Relaxed surfaces of HfO2 (Fm-3m)

Miller indices refer to the conventional cell with roughly a = 5.0 Å. A slab's termination, or an adsorbate's site, needn't be the most stable one. Unless it was free, the lattice is the bulk crystal's, which may come from another functional.

A (111) slab (5 Hf and 10 O atoms), relaxed in r2SCAN:
15
Lattice="3.5768 0 0 -1.7884 3.0976 0 0 0 28.1422" pbc="T T F"
O 1.788 1.033 7.486
Hf 0 0 8.271
O 0 2.065 9.001
O 0 0 10.404
Hf 0 2.065 11.142
O 1.788 1.033 11.872
O 0 2.065 13.342
Hf 1.788 1.033 14.071
O 0 0 14.8
O 1.788 1.033 16.27
Hf 0 0 17
O 0 2.065 17.738
O 0 0 19.141
Hf 0 2.065 19.871
O 1.788 1.033 20.656

A (331) slab (10 Hf and 20 O atoms), relaxed in r2SCAN:
30
Lattice="3.5768 0 0 1.7884 7.7955 0 0 0 26.0246" pbc="T T F"
O 1.788 1.431 7.5
Hf 3.577 0.176 7.996
O 3.577 6.744 7.986
O 3.577 3.995 8.614
Hf 1.788 2.872 9.037
O 3.577 1.61 9.351
Hf 3.577 5.693 9.843
O 1.788 6.98 9.776
O 1.788 4.592 10.352
O 1.788 2.117 10.98
Hf 3.577 0.788 11.356
O 3.577 7.406 11.559
O 3.577 4.9 12.13
Hf 1.788 3.755 12.449
O 3.577 2.453 12.709
O 3.577 0.009 13.316
Hf 3.577 6.502 13.576
O 1.788 5.357 13.894
O 1.788 2.851 14.465
Hf 3.577 1.674 14.669
O 1.788 0.345 15.045
O 3.577 5.666 15.673
O 3.577 3.278 16.249
Hf 1.788 4.565 16.181
O 3.577 0.851 16.674
Hf 3.577 7.385 16.987
O 1.788 6.262 17.411
Hf 3.577 2.286 18.029
O 1.788 3.514 18.038
O 1.788 1.031 18.525

A (110) slab (18 Hf and 36 O atoms), relaxed in r2SCAN with the first 24 atoms held:
54
Lattice="3.5768 0 0 0 10.1168 0 0 0 31.0958" pbc="T T F"
O 0 1.265 12.865
Hf 1.788 2.529 12.865
O 0 3.794 12.865
O 0 6.323 12.865
Hf 1.788 7.588 12.865
O 0 8.852 12.865
Hf 0 0 14.654
O 1.788 1.265 14.654
O 1.788 3.794 14.654
Hf 0 5.058 14.654
O 1.788 6.323 14.654
O 1.788 8.852 14.654
O 0 1.265 16.442
Hf 1.788 2.529 16.442
O 0 3.794 16.442
O 0 6.323 16.442
Hf 1.788 7.588 16.442
O 0 8.852 16.442
Hf 0 0 18.231
O 1.788 1.265 18.231
O 1.788 3.794 18.231
Hf 0 5.058 18.231
O 1.788 6.323 18.231
O 1.788 8.852 18.231
O 1.788 1.285 7.546
O 1.788 8.83 7.547
Hf 0 10.116 7.779
O 0 3.675 9.205
O 0 6.441 9.207
Hf 1.788 2.5 9.337
Hf 1.788 7.616 9.338
O 0 1.211 9.374
O 0 8.906 9.376
Hf 0 5.057 10.878
O 1.788 3.807 11.037
O 1.788 6.31 11.039
O 1.788 1.27 11.083
O 1.788 8.846 11.084
Hf 0 0.001 11.159
Hf 1.788 7.587 19.937
O 0 6.317 20.013
O 0 8.858 20.011
O 0 1.277 20.056
O 0 3.781 20.059
Hf 1.788 2.53 20.218
O 1.788 6.377 21.721
O 1.788 8.799 21.72
Hf 0 5.088 21.759
Hf 0 10.088 21.758
O 1.788 1.146 21.889
O 1.788 3.913 21.89
Hf 1.788 7.589 23.317
O 0 6.303 23.55
O 0 8.875 23.549
